Relaxed crystal structures

TmMn6Sn6 (P6/mmm), relaxed in r2SCAN:
{"group": "P6/mmm", "cell": {"a": 5.624, "c": 9.071}, "sites": [["Tm", "1a", 0, 0, 0], ["Mn", "6i", 0.5, 0, 0.2467], ["Sn", "2c", "1/3", "2/3", 0], ["Sn", "2d", "1/3", "2/3", 0.5], ["Sn", "2e", 0, 0, 0.3372]]}

TmMn6Si6 (P6/mmm), relaxed in r2SCAN:
{"group": "P6/mmm", "cell": {"a": 5.032, "c": 7.864}, "sites": [["Tm", "1a", 0, 0, 0], ["Mn", "6i", 0.5, 0, 0.2512], ["Si", "2c", "1/3", "2/3", 0], ["Si", "2d", "1/3", "2/3", 0.5], ["Si", "2e", 0, 0, 0.3486]]}
